Relaxed structures: Pm-3m LaMg(100) on P-3m1 AgScSe2(10-10)

5 cells of LaMg(100) on 3 of AgScSe2(10-10), with [010] along [1-210]; the film is strained by −0.2% and −2.0% in the plane and +1.6% along its normal. The learned potential PET-MAD placed the film on the substrate, for up to three pairs of terminations. DFT then relaxed up to 6 Å on each side of the interface, with the rest of the substrate held and the rest of the film rigid, and the same atoms of each slab alone.

The interface (21 Ag, 15 La, 15 Mg, 21 Sc and 42 Se atoms), relaxed in r2SCAN+rVV10:
114
Lattice="3.8851 0 0 0 19.773 0 0 0 48" pbc="T T F"
Se 1.943 1.601 6.758
Se 1.943 8.192 6.758
Se 1.943 14.783 6.758
Sc 3.884 2.928 7.941
Sc 3.884 9.518 7.941
Sc 3.884 16.11 7.941
Ag 3.881 6.527 7.999
Ag 3.881 13.118 7.999
Ag 3.881 19.709 7.999
Se 1.941 4.685 8.853
Se 1.941 11.276 8.853
Se 1.941 17.867 8.853
Se 0 1.694 10.237
Se 0 8.285 10.237
Se 0 14.876 10.237
Sc 1.942 3.292 11.238
Ag 1.94 6.482 11.177
Sc 1.942 9.883 11.238
Ag 1.94 13.073 11.177
Sc 1.942 16.474 11.238
Ag 1.94 19.664 11.177
Se 0 4.833 12.35
Se 0 11.424 12.35
Se 0 18.015 12.35
Se 1.942 1.758 13.471
Se 1.942 8.349 13.471
Se 1.942 14.94 13.471
Ag 0 0 14.593
Sc 0 3.296 14.593
Ag 0 6.591 14.593
Sc 0 9.886 14.593
Ag 0 13.182 14.593
Sc 0 16.477 14.593
Se 1.942 4.833 15.715
Se 1.942 11.424 15.715
Se 1.942 18.015 15.715
Se 0 1.758 16.836
Se 0 8.349 16.836
Se 0 14.94 16.836
Ag 1.942 0 17.958
Sc 1.942 3.296 17.958
Ag 1.942 6.591 17.958
Sc 1.942 9.886 17.958
Ag 1.942 13.182 17.958
Sc 1.942 16.477 17.958
Se 0 4.833 19.079
Se 0 11.424 19.079
Se 0 18.015 19.079
Se 1.942 1.758 20.201
Se 1.942 8.349 20.201
Se 1.942 14.94 20.201
Ag 0 0 21.322
Sc 0 3.296 21.322
Ag 0 6.591 21.322
Sc 0 9.886 21.322
Ag 0 13.182 21.322
Sc 0 16.477 21.322
Se 1.942 4.833 22.444
Se 1.942 11.424 22.444
Se 1.942 18.015 22.444
Se 0 1.758 23.565
Se 0 8.349 23.565
Se 0 14.94 23.565
Ag 1.942 6.588 24.607
Sc 1.942 9.903 24.649
Sc 1.942 3.285 24.655
Ag 1.943 13.172 24.712
Sc 1.942 16.484 24.675
Ag 1.942 19.77 24.802
Se 3.884 4.87 25.734
Se 3.884 11.423 25.798
Se 3.884 18.005 25.856
Se 1.941 8.23 26.829
Se 1.94 14.842 26.917
Se 1.941 1.722 27.002
Sc 3.883 3.328 27.8
Sc 3.883 9.775 27.797
Sc 3.882 16.35 27.873
Ag 3.884 6.845 28.468
Se 1.94 4.84 29.091
Se 1.94 10.82 29.351
Se 1.938 17.598 29.49
Ag 1.937 14.183 29.656
Ag 1.938 2.174 30.007
La 1.941 7.974 30.52
La 3.88 19.645 30.793
La 3.881 12.072 31.219
La 3.881 4.373 31.4
La 3.879 15.959 31.478
Mg 1.936 1.908 32.949
Mg 1.935 10.051 33.378
Mg 1.936 13.94 33.373
Mg 1.935 18.074 33.373
Mg 1.935 6.259 33.475
La 3.878 0.247 35.249
La 3.877 3.973 35.173
La 3.877 8.127 35.332
La 3.876 12.065 35.332
La 3.878 15.971 35.267
Mg 1.935 2.151 37.271
Mg 1.935 6.106 37.271
Mg 1.935 10.06 37.271
Mg 1.935 14.015 37.271
Mg 1.935 17.969 37.271
La 3.875 0.172 39.289
La 3.875 4.127 39.289
La 3.875 8.082 39.289
La 3.875 12.036 39.289
La 3.875 15.991 39.289
Mg 1.935 2.146 41.306
Mg 1.935 6.101 41.306
Mg 1.935 10.055 41.306
Mg 1.935 14.01 41.306
Mg 1.935 17.965 41.306

The strained slab of Pm-3m LaMg(100) alone (15 La and 15 Mg atoms), relaxed in r2SCAN+rVV10:
30
Lattice="3.8851 0 0 0 19.773 0 0 0 23.04" pbc="T T F"
La 3.869 0.16 6.609
La 3.866 4.145 6.572
La 3.871 8.048 6.592
La 3.87 12.041 6.586
La 3.87 15.967 6.577
Mg 1.923 2.184 8.473
Mg 1.928 6.076 8.519
Mg 1.931 10.052 8.468
Mg 1.933 14.013 8.507
Mg 1.926 17.915 8.481
La 3.873 0.165 10.416
La 3.875 8.077 10.448
La 3.872 4.115 10.473
La 3.875 12.021 10.452
La 3.872 15.974 10.462
Mg 1.93 2.139 12.457
Mg 1.93 6.094 12.457
Mg 1.93 10.048 12.457
Mg 1.93 14.003 12.457
Mg 1.93 17.957 12.457
La 3.87 0.16 14.475
La 3.87 4.115 14.475
La 3.87 8.07 14.475
La 3.87 12.024 14.475
La 3.87 15.979 14.475
Mg 1.93 2.134 16.492
Mg 1.93 6.089 16.492
Mg 1.93 10.043 16.492
Mg 1.93 13.998 16.492
Mg 1.93 17.953 16.492

The interface (21 Ag, 15 La, 15 Mg, 21 Sc and 42 Se atoms), relaxed in r2SCAN+rVV10:
114
Lattice="3.8851 0 0 0 19.773 0 0 0 48" pbc="T T F"
Se 1.943 1.601 7.416
Se 1.943 8.192 7.416
Se 1.943 14.783 7.416
Sc 3.884 2.928 8.599
Sc 3.884 9.518 8.599
Sc 3.884 16.11 8.599
Ag 3.881 6.527 8.656
Ag 3.881 13.118 8.656
Ag 3.881 19.709 8.656
Se 1.941 4.685 9.511
Se 1.941 11.276 9.511
Se 1.941 17.867 9.511
Se 0 1.694 10.895
Se 0 8.285 10.895
Se 0 14.876 10.895
Ag 1.94 6.482 11.835
Ag 1.94 13.073 11.835
Ag 1.94 19.664 11.835
Sc 1.942 3.292 11.895
Sc 1.942 9.883 11.895
Sc 1.942 16.474 11.895
Se 0 4.833 13.008
Se 0 11.424 13.008
Se 0 18.015 13.008
Se 1.942 1.758 14.129
Se 1.942 8.349 14.129
Se 1.942 14.94 14.129
Ag 0 0 15.251
Sc 0 3.296 15.251
Ag 0 6.591 15.251
Sc 0 9.886 15.251
Ag 0 13.182 15.251
Sc 0 16.477 15.251
Se 1.942 4.833 16.372
Se 1.942 11.424 16.372
Se 1.942 18.015 16.372
Se 0 1.758 17.494
Se 0 8.349 17.494
Se 0 14.94 17.494
Ag 1.942 0 18.615
Sc 1.942 3.296 18.615
Ag 1.942 6.591 18.615
Sc 1.942 9.886 18.615
Ag 1.942 13.182 18.615
Sc 1.942 16.477 18.615
Se 0 4.833 19.737
Se 0 11.424 19.737
Se 0 18.015 19.737
Se 1.942 1.758 20.858
Se 1.942 8.349 20.858
Se 1.942 14.94 20.858
Ag 0 0 21.98
Sc 0 3.296 21.98
Ag 0 6.591 21.98
Sc 0 9.886 21.98
Ag 0 13.182 21.98
Sc 0 16.477 21.98
Se 1.942 4.833 23.101
Se 1.942 11.424 23.101
Se 1.942 18.015 23.101
Se 0 1.758 24.223
Se 0 8.349 24.223
Se 0 14.94 24.223
Ag 1.943 6.463 25.249
Ag 1.942 0.034 25.258
Sc 1.943 9.897 25.264
Sc 1.943 16.458 25.334
Sc 1.943 3.297 25.394
Ag 1.942 13.185 25.43
Se 0 11.422 26.477
Se 0 18.071 26.457
Se 0 4.756 26.56
Se 1.943 8.159 27.352
Se 1.943 14.861 27.636
Se 1.943 1.73 27.668
Sc 0 9.684 28.375
Sc 0.001 16.456 28.513
Ag 0 0.022 28.756
Sc 0 3.25 28.831
Ag 0.001 6.849 29.015
Se 1.943 5.054 29.77
Se 1.944 17.743 29.917
Se 1.943 10.366 30.058
Ag 0.002 13.933 30.13
Mg 1.943 0.722 30.573
Mg 1.943 7.818 30.579
Mg 1.944 15.473 31.274
Mg 1.944 12.453 31.417
Mg 1.943 3.389 31.591
La 0.002 18.045 32.334
La 0.001 5.871 32.48
La 0.001 9.798 32.522
La 0 1.589 33.212
La 0.002 13.924 33.425
Mg 1.943 4.014 34.709
Mg 1.943 7.834 34.688
Mg 1.944 16.229 34.651
Mg 1.944 11.555 34.764
Mg 1.943 19.427 34.961
La 0.001 1.905 36.862
La 0.001 5.86 36.862
La 0.001 9.815 36.862
La 0.001 13.769 36.862
La 0.001 17.724 36.862
Mg 1.946 3.881 38.868
Mg 1.946 7.835 38.868
Mg 1.946 11.79 38.868
Mg 1.946 15.745 38.868
Mg 1.946 19.699 38.868
La 0.002 1.903 40.75
La 0.002 5.858 40.75
La 0.002 9.812 40.75
La 0.002 13.767 40.75
La 0.002 17.721 40.75

The strained slab of Pm-3m LaMg(100) alone (15 La and 15 Mg atoms), relaxed in r2SCAN+rVV10:
30
Lattice="3.8851 0 0 0 19.773 0 0 0 23.04" pbc="T T F"
Mg 1.947 3.965 6.488
Mg 1.947 7.765 6.504
Mg 1.947 11.704 6.488
Mg 1.947 15.78 6.498
Mg 1.947 19.541 6.492
La 0.004 1.869 8.563
La 0.004 5.829 8.639
La 0.004 9.768 8.618
La 0.004 13.725 8.589
La 0.004 17.678 8.64
Mg 1.947 3.818 10.61
Mg 1.947 7.807 10.635
Mg 1.947 11.758 10.611
Mg 1.947 15.681 10.623
Mg 1.947 19.69 10.61
La 0.004 1.864 12.617
La 0.004 5.819 12.617
La 0.004 9.774 12.617
La 0.004 13.728 12.617
La 0.004 17.683 12.617
Mg 1.949 3.84 14.623
Mg 1.949 7.795 14.623
Mg 1.949 11.749 14.623
Mg 1.949 15.704 14.623
Mg 1.949 19.658 14.623
La 0.004 1.862 16.505
La 0.004 5.817 16.505
La 0.004 9.771 16.505
La 0.004 13.726 16.505
La 0.004 17.681 16.505
